Relaxed structures: R-3c TeO3(12-32) on R3c Ag3AsSe3(11-20)

1 cell of TeO3(12-32) on 1 of Ag3AsSe3(11-20), with [2-201] along [1-10-1]; the film is strained by +2.9% and −4.5% in the plane and +1.6% along its normal. The learned potential PET-MAD placed the film on the substrate, for up to three pairs of terminations. DFT then relaxed up to 6 Å on each side of the interface, with the rest of the substrate held and the rest of the film rigid, and the same atoms of each slab alone.

The interface (24 Ag, 8 As, 72 O, 24 Se and 24 Te atoms), relaxed in r2SCAN+rVV10:
152
Lattice="7.1638 0 0 3.4982 7.9337 0 0 0 56" pbc="T T F"
Se 2.589 0.184 6.935
Se 4.014 4.01 7.508
Ag 4.041 6.663 7.625
Ag 0.713 1.502 7.939
As 3.807 0.775 8.934
Se 8.773 6.748 8.864
Ag 1.893 3.821 9.001
As 5.469 4.712 9.254
Se 6.845 2.76 9.828
Ag 3.541 7.654 10.369
Se 2.557 0.07 10.951
Se 3.93 4.34 11.1
Ag 8.421 5.85 11.29
Ag 1.863 2.37 11.896
Ag 5.138 2.389 12.412
Ag 5.187 5.526 12.932
Se 6.269 0.176 13.002
Se 7.722 4.274 13.189
Ag 7.325 7.743 13.729
Se 3.593 2.936 14.729
As 0.408 0.924 14.917
As 2.157 4.891 14.917
Se 5.342 6.902 15.104
Ag 5.575 3.776 16.104
Se 5.973 0.307 16.644
Se 8.018 4.143 16.831
Ag 3.438 1.56 16.901
Ag 6.887 6.356 17.422
Ag 3.305 6.356 18.088
Ag 7.02 1.56 18.609
Se 4.437 4.143 18.679
Se 2.391 0.307 18.866
Ag 1.994 3.776 19.406
Se 8.924 6.902 20.406
As 3.99 0.924 20.593
As 5.739 4.891 20.593
Se 7.174 2.936 20.78
Ag 3.743 7.743 21.781
Se 4.14 4.274 22.321
Se 2.688 0.176 22.508
Ag 8.769 5.526 22.577
Ag 1.556 2.389 23.098
Ag 5.619 5.726 23.962
Ag 5.381 2.786 24.067
Se 6.147 0.273 24.234
Se 7.935 4.273 24.69
Ag 3.532 0.919 25.012
As 2.895 5.124 25.716
Se 5.455 7.135 26.233
As 7.309 0.862 26.272
Se 3.847 3.07 26.532
Ag 6.41 3.671 26.881
Se 5.737 0.131 27.924
Se 9.208 5.688 27.882
Ag 5.521 6.042 28.486
O 1.444 2.587 28.619
Ag 2.736 0.82 29.031
O 6.122 3.173 29.269
O 7.295 6.998 29.805
Te 4.108 3.22 30.148
Te 7.803 3.234 30.157
O 4.487 7.651 30.169
O 4.541 5.056 30.294
O 2.341 3.604 30.926
O 9.495 6.288 30.995
O 7.174 4.707 31.136
O 7.275 1.982 31.433
Te 7.693 6.532 31.561
Te 4.142 6.563 31.586
O 4.737 2.973 31.905
O 4.699 0.422 31.951
O 5.938 6.638 32.304
O 2.446 1.474 32.603
O 3.654 7.83 32.949
O 3.745 5.255 32.976
Te 4.248 1.701 33.267
Te 7.82 1.683 33.274
O 8.242 6.102 33.383
O 8.279 3.509 33.537
O 6.034 1.931 33.909
O 6.03 4.629 34.186
O 3.724 3.069 34.464
O 3.812 0.435 34.601
Te 4.243 4.882 34.793
Te 7.827 4.883 34.792
O 1.201 1.356 35.058
O 4.748 6.679 35.162
O 2.46 5.11 35.452
O 9.627 7.795 35.77
O 7.332 6.221 36.06
O 7.417 3.623 36.184
Te 0.757 0.08 36.399
Te 4.338 0.078 36.397
O 4.756 4.471 36.611
O 4.837 1.868 36.739
O 2.55 0.298 37.029
O 2.552 2.984 37.346
O 7.421 1.41 37.637
O 3.841 6.746 37.761
Te 4.344 3.203 37.976
Te 7.925 3.201 37.974
O 8.344 7.594 38.187
O 8.424 4.991 38.316
O 6.137 3.421 38.605
O 6.139 6.107 38.923
O 3.845 4.533 39.214
O 3.93 1.934 39.338
Te 4.348 6.323 39.551
Te 7.931 6.325 39.552
O 1.269 2.783 39.764
O 1.349 0.18 39.893
O 9.724 6.544 40.182
O 6.228 1.296 40.5
O 7.432 7.655 40.791
O 7.517 5.057 40.914
Te 0.857 1.514 41.129
Te 4.437 1.512 41.127
O 4.856 5.905 41.341
O 4.936 3.302 41.469
O 2.649 1.732 41.759
O 2.652 4.418 42.077
O 7.521 2.844 42.367
O 0.442 0.246 42.491
Te 4.447 4.657 42.729
Te 8.032 4.652 42.718
O 4.954 1.169 42.952
O 8.574 6.466 43.041
O 6.25 4.948 43.347
O 6.238 7.613 43.634
O 3.991 5.997 44.034
O 3.986 3.43 44.168
Te 4.451 7.84 44.297
Te 8.033 7.796 44.281
O 8.606 4.315 44.556
O 1.475 1.714 44.662
O 6.325 0.174 44.929
O 6.357 3.05 45.09
O 4.086 1.146 45.631
O 7.534 6.525 45.651
Te 4.624 2.973 45.919
Te 8.118 3.069 45.924
O 4.957 7.551 46.143
O 2.754 5.958 46.578
O 2.801 3.089 46.684
O 5.049 4.663 46.713
O 7.03 1.762 47.179
O 7.759 4.389 47.323
Te 4.42 6.292 47.493
Te 8.144 6.27 47.457
O 5.829 2.314 47.557
O 6.212 6.502 48.145
O 3.57 6.609 49.051

The strained slab of R-3c TeO3(12-32) alone (72 O and 24 Te atoms), relaxed in r2SCAN+rVV10:
96
Lattice="7.1638 0 0 3.4982 7.9337 0 0 0 33.6" pbc="T T F"
O 1.525 2.916 6.548
O 6.071 3.051 7.479
O 6.468 7.193 8.023
Te 4.129 3.259 8.118
Te 7.856 3.255 8.096
O 4.51 5.128 8.287
O 5.264 7.761 8.401
O 7.23 4.851 8.931
O 9.478 6.447 8.917
O 2.352 3.587 9.005
O 7.351 1.984 9.441
Te 4.17 6.464 9.649
Te 7.647 6.555 9.665
O 4.726 2.988 9.92
O 4.687 0.438 9.978
O 5.922 6.473 10.505
O 2.464 1.445 10.68
O 3.668 7.823 10.908
O 3.683 5.229 11.029
Te 4.255 1.739 11.288
Te 7.833 1.689 11.27
O 8.275 6.092 11.421
O 8.27 3.522 11.567
O 6.048 1.908 11.92
O 6.021 4.586 12.253
O 3.73 3.071 12.523
O 3.84 0.448 12.632
Te 4.237 4.879 12.845
Te 7.823 4.872 12.837
O 1.182 1.341 13.073
O 4.743 6.678 13.199
O 2.455 5.108 13.488
O 9.622 7.794 13.806
O 7.327 6.22 14.097
O 7.412 3.622 14.221
Te 0.752 0.079 14.435
Te 4.333 0.077 14.434
O 4.751 4.47 14.647
O 4.832 1.867 14.775
O 2.545 0.297 15.065
O 2.547 2.983 15.383
O 7.416 1.409 15.674
O 3.836 6.744 15.797
Te 4.339 3.202 16.012
Te 7.92 3.2 16.011
O 8.339 7.593 16.224
O 8.419 4.99 16.352
O 6.132 3.42 16.642
O 6.134 6.106 16.96
O 3.84 4.531 17.25
O 3.925 1.933 17.374
Te 4.343 6.322 17.587
Te 7.926 6.324 17.589
O 1.264 2.782 17.801
O 1.344 0.179 17.929
O 9.719 6.542 18.219
O 6.223 1.294 18.537
O 7.427 7.654 18.827
O 7.512 5.056 18.951
Te 0.852 1.513 19.166
Te 4.433 1.511 19.164
O 4.851 5.904 19.378
O 4.932 3.301 19.506
O 2.644 1.731 19.796
O 2.647 4.417 20.113
O 7.516 2.843 20.404
O 0.437 0.245 20.528
Te 4.443 4.656 20.766
Te 8.027 4.651 20.754
O 4.949 1.168 20.989
O 8.569 6.464 21.077
O 6.246 4.947 21.384
O 6.233 7.612 21.67
O 3.986 5.996 22.071
O 3.982 3.429 22.204
Te 4.447 7.839 22.334
Te 8.028 7.795 22.318
O 8.601 4.313 22.593
O 1.47 1.713 22.699
O 6.32 0.173 22.965
O 6.353 3.049 23.127
O 4.081 1.145 23.667
O 7.529 6.524 23.687
Te 4.619 2.971 23.955
Te 8.113 3.068 23.961
O 4.952 7.549 24.18
O 2.749 5.957 24.615
O 2.796 3.087 24.721
O 5.044 4.662 24.749
O 7.026 1.761 25.216
O 7.754 4.388 25.359
Te 4.415 6.291 25.53
Te 8.139 6.269 25.493
O 5.824 2.313 25.594
O 6.207 6.501 26.182
O 3.565 6.608 27.088
